Relaxed surfaces of Ho5Tl3 (P63/mcm)

Miller indices refer to the conventional cell with roughly a = 8.9 Å, c = 6.6 Å. A slab's termination, or an adsorbate's site, needn't be the most stable one. Unless it was free, the lattice is the bulk crystal's, which may come from another functional.

A (0001) slab (20 Ho and 12 Tl atoms), relaxed in r2SCAN with the first 14 atoms held:
32
Lattice="8.9155 0 0 -4.4577 7.721 0 0 0 28.5258" pbc="T T F"
Tl 3.585 0 12.615
Ho 6.807 0 12.615
Ho 1.054 1.826 12.615
Tl -1.792 3.104 12.615
Tl 2.665 4.617 12.615
Ho -3.404 5.895 12.615
Ho 4.458 2.574 14.263
Ho 0 5.147 14.263
Ho 2.108 0 15.911
Tl 5.331 0 15.911
Ho -1.054 1.826 15.911
Tl 1.792 3.104 15.911
Tl -2.665 4.617 15.911
Ho 3.404 5.895 15.911
Ho 4.458 2.574 7.821
Tl 5.38 0.04 9.297
Tl 1.802 3.042 9.297
Tl 6.191 4.639 9.297
Ho -1.069 1.91 9.611
Ho 3.339 5.84 9.611
Ho -2.269 7.692 9.611
Ho 0 5.147 10.733
Ho 4.458 2.574 10.982
Ho 0 5.147 17.544
Ho 4.458 2.574 17.793
Ho 6.727 0.029 18.915
Ho 1.119 1.881 18.915
Ho 5.527 5.811 18.915
Tl -1.733 3.082 19.229
Tl 2.656 4.679 19.229
Tl -0.922 7.681 19.229
Ho 0 5.147 20.705

A (0001) slab (20 Ho and 12 Tl atoms), relaxed in r2SCAN with the first 16 atoms held:
32
Lattice="8.9155 0 0 -4.4577 7.721 0 0 0 26.8776" pbc="T T F"
Ho 2.108 0 10.966
Tl 5.331 0 10.966
Ho -1.054 1.826 10.966
Tl 1.792 3.104 10.966
Tl -2.665 4.617 10.966
Ho 3.404 5.895 10.966
Ho 4.458 2.574 12.615
Ho 0 5.147 12.615
Tl 3.585 0 14.263
Ho 6.807 0 14.263
Ho 1.054 1.826 14.263
Tl -1.792 3.104 14.263
Tl 2.665 4.617 14.263
Ho -3.404 5.895 14.263
Ho 4.458 2.574 15.911
Ho 0 5.147 15.911
Tl 3.65 0 7.842
Tl -1.825 3.161 7.842
Tl 2.633 4.56 7.842
Ho 6.816 0 7.996
Ho 1.05 1.818 7.996
Ho -3.408 5.903 7.996
Ho 4.458 2.574 9.227
Ho 0 5.147 9.227
Ho 2.247 0 17.322
Ho -1.124 1.946 17.322
Ho 3.334 5.775 17.322
Tl 5.421 0 17.878
Tl 1.747 3.027 17.878
Tl -2.71 4.694 17.878
Ho 4.458 2.574 19.195
Ho 0 5.147 19.195

A (10-12) slab (40 Ho and 24 Tl atoms), relaxed in r2SCAN with the first 28 atoms held:
64
Lattice="8.9155 0 0 0 16.7905 0 0 0 26.873" pbc="T T F"
Ho 1.054 6.21 11.204
Ho 3.404 14.605 11.204
Ho 4.458 1.516 11.415
Ho 0 9.911 11.415
Tl 3.585 4.53 11.921
Ho 6.807 4.53 11.921
Tl 0.873 12.926 11.921
Ho 6.566 12.926 11.921
Ho 4.458 7.544 12.426
Ho 0 15.94 12.426
Ho 1.054 2.851 12.638
Ho 3.404 11.246 12.638
Tl 7.123 1.675 13.14
Tl 6.25 10.07 13.14
Tl 2.665 0.284 13.733
Tl 1.792 8.68 13.733
Ho 7.861 7.504 14.235
Ho 5.512 15.899 14.235
Ho 4.458 2.81 14.447
Ho 0 11.206 14.447
Ho 2.108 5.825 14.952
Tl 5.331 5.825 14.952
Ho 2.349 14.22 14.952
Tl 8.042 14.22 14.952
Ho 0 0.444 15.458
Ho 4.458 8.839 15.458
Ho 7.861 4.145 15.669
Ho 5.512 12.541 15.669
Tl 1.72 6.239 7.869
Tl 2.738 14.634 7.869
Ho 4.54 0.255 8.296
Ho 8.833 8.651 8.296
Ho 7.958 4.927 8.536
Ho 5.415 13.323 8.536
Tl 5.467 3.177 8.809
Tl 7.906 11.572 8.809
Ho 2.296 3.349 9.142
Ho 2.162 11.744 9.142
Ho 4.469 6.095 9.295
Ho 8.904 14.49 9.295
Tl 1.792 0.34 9.85
Ho 7.854 1.55 9.912
Tl 2.666 8.735 9.85
Ho 5.519 9.945 9.912
Tl 7.095 7.299 10.476
Tl 6.278 15.694 10.476
Tl 1.821 3.056 16.397
Tl 2.637 11.451 16.397
Ho 3.396 0.41 16.961
Tl 6.25 1.62 17.023
Ho 1.062 8.805 16.961
Tl 7.124 10.015 17.023
Ho 4.446 4.26 17.578
Ho 0.012 12.655 17.578
Ho 6.62 7.006 17.731
Ho 6.753 15.402 17.731
Tl 3.449 7.178 18.064
Tl 1.009 15.573 18.064
Ho 0.958 5.428 18.338
Ho 3.5 13.823 18.338
Ho 0.082 1.704 18.577
Ho 4.376 10.099 18.577
Tl 7.196 4.116 19.004
Tl 6.177 12.511 19.004

A (11-22) slab (40 Ho and 24 Tl atoms), relaxed in r2SCAN with the first 32 atoms held:
64
Lattice="11.0884 0 0 0 15.442 0 0 0 24.9037" pbc="T T F"
Tl 4.198 7.721 10.32
Ho 9.597 5.895 10.428
Ho 9.597 9.547 10.428
Tl 3.459 3.104 10.867
Tl 3.459 12.338 10.867
Ho 3.205 0 11.055
Ho 0.336 2.574 11.127
Ho 5.88 5.147 11.127
Ho 5.88 10.295 11.127
Ho 0.336 12.868 11.127
Ho 8.555 0 11.198
Tl 8.301 3.104 11.386
Tl 8.301 12.338 11.386
Ho 2.163 5.895 11.825
Ho 2.163 9.547 11.825
Tl 7.562 7.721 11.933
Tl 0.614 0 12.971
Ho 6.012 1.826 13.079
Ho 6.012 13.616 13.079
Tl 10.963 4.617 13.518
Tl 10.963 10.825 13.518
Ho 10.709 7.721 13.705
Ho 2.296 2.574 13.777
Ho 7.84 5.147 13.777
Ho 4.971 7.721 13.849
Ho 7.84 10.295 13.777
Ho 2.296 12.868 13.777
Tl 4.717 4.617 14.037
Tl 4.717 10.825 14.037
Ho 9.668 1.826 14.476
Ho 9.668 13.616 14.476
Tl 3.978 0 14.583
Tl 8.107 0 7.949
Ho 2.268 1.877 8.169
Ho 2.268 13.565 8.169
Tl 7.064 4.633 8.343
Tl 7.064 10.809 8.343
Ho 9.432 2.736 8.355
Ho 9.432 12.706 8.355
Ho 3.877 5.213 8.547
Ho 3.877 10.229 8.547
Tl 0.867 4.634 8.677
Ho 7.044 7.721 8.723
Tl 0.867 10.808 8.677
Ho 1.025 7.721 8.831
Tl 0.029 0 9.047
Ho 5.912 1.823 9.352
Ho 5.912 13.619 9.352
Ho 2.264 5.898 15.552
Ho 2.264 9.544 15.552
Tl 8.147 7.721 15.856
Ho 7.151 0 16.072
Ho 1.132 0 16.181
Tl 7.309 3.087 16.227
Tl 7.309 12.355 16.227
Ho 4.299 2.508 16.357
Ho 4.299 12.934 16.357
Ho 9.832 4.985 16.548
Ho 9.832 10.457 16.548
Tl 1.112 3.088 16.561
Tl 1.112 12.354 16.561
Ho 5.908 5.844 16.735
Ho 5.908 9.598 16.735
Tl 0.069 7.721 16.955

A (10-10) slab (20 Ho and 12 Tl atoms), relaxed in r2SCAN with the first 12 atoms held:
32
Lattice="6.5929 0 0 0 8.9155 0 0 0 28.9561" pbc="T T F"
Tl 1.648 2.665 12.287
Tl 4.945 6.25 12.287
Ho 0 0 12.817
Ho 3.296 0 12.817
Ho 4.945 3.404 13.565
Ho 1.648 5.512 13.565
Tl 4.945 0.873 15.391
Ho 1.648 2.349 15.391
Ho 4.945 6.566 15.391
Tl 1.648 8.042 15.391
Ho 4.945 3.404 17.217
Ho 1.648 5.512 17.217
Tl 1.648 3.258 7.561
Tl 4.945 5.657 7.561
Ho 4.945 2.569 7.702
Ho 1.648 6.346 7.702
Ho 1.648 1.115 9.627
Ho 4.945 7.801 9.627
Ho 0 4.458 10.264
Ho 3.296 4.458 10.264
Tl 4.945 1.751 10.601
Tl 1.648 7.165 10.601
Ho 0 0 18.015
Ho 3.296 0 18.015
Tl 1.648 2.702 18.384
Tl 4.945 6.214 18.384
Tl 4.945 1.788 20.287
Ho 0 4.458 20.349
Ho 3.296 4.458 20.349
Tl 1.648 7.127 20.287
Ho 1.648 1.139 20.987
Ho 4.945 7.776 20.987
